Relaxed structures: Cs3RhF6

In Cs3RhF6, every F atom was replaced by H or Cl. Each began in the structure of Cs3RhF6, and the atoms and the lattice relaxed within its symmetry.

Cs3RhF6 (R-3), relaxed in GAM (VASP):
{"group": "R-3", "cell": {"a": 6.944, "c": 16.098}, "sites": [["Cs", "3a", 0, 0, 0], ["Cs", "6c", 0, 0, 0.2556], ["F", "18f", 0.0675, 0.4691, 0.2391], ["Rh", "3b", 0, 0, 0.5]]}

Cs3RhH6 (Fm-3m), relaxed in PBEsol (GPAW):
{"group": "Fm-3m", "cell": {"a": 8.982}, "sites": [["Cs", "4a", 0, 0, 0], ["Cs", "8c", 0.25, 0.25, 0.25], ["H", "24e", 0, 0, 0.3146], ["Rh", "4b", 0, 0, 0.5]]}

Cs3RhH6 (Fm-3m), relaxed in r2SCAN (VASP):
{"group": "Fm-3m", "cell": {"a": 9.116}, "sites": [["Cs", "4a", 0, 0, 0], ["Cs", "8c", 0.25, 0.25, 0.25], ["H", "24e", 0, 0, 0.3168], ["Rh", "4b", 0, 0, 0.5]]}

Cs3RhH6 (Fm-3m), relaxed in GAM (VASP):
{"group": "Fm-3m", "cell": {"a": 9.355}, "sites": [["Cs", "4a", 0, 0, 0], ["Cs", "8c", 0.25, 0.25, 0.25], ["H", "24e", 0, 0, 0.3182], ["Rh", "4b", 0, 0, 0.5]]}

Cs3RhCl6 (R-3), relaxed in PBEsol (GPAW):
{"group": "R-3", "cell": {"a": 7.949, "c": 17.939}, "sites": [["Cl", "18f", 0.0644, 0.4686, 0.2412], ["Cs", "3a", 0, 0, 0], ["Cs", "6c", 0, 0, 0.2576], ["Rh", "3b", 0, 0, 0.5]]}

Cs3RhCl6 (R-3), relaxed in r2SCAN (VASP):
{"group": "R-3", "cell": {"a": 8.035, "c": 18.249}, "sites": [["Cl", "18f", 0.0641, 0.4736, 0.2406], ["Cs", "3a", 0, 0, 0], ["Cs", "6c", 0, 0, 0.2553], ["Rh", "3b", 0, 0, 0.5]]}

Cs3RhCl6 (R-3), relaxed in GAM (VASP):
{"group": "R-3", "cell": {"a": 8.121, "c": 18.493}, "sites": [["Cl", "18f", 0.065, 0.4661, 0.2406], ["Cs", "3a", 0, 0, 0], ["Cs", "6c", 0, 0, 0.2561], ["Rh", "3b", 0, 0, 0.5]]}
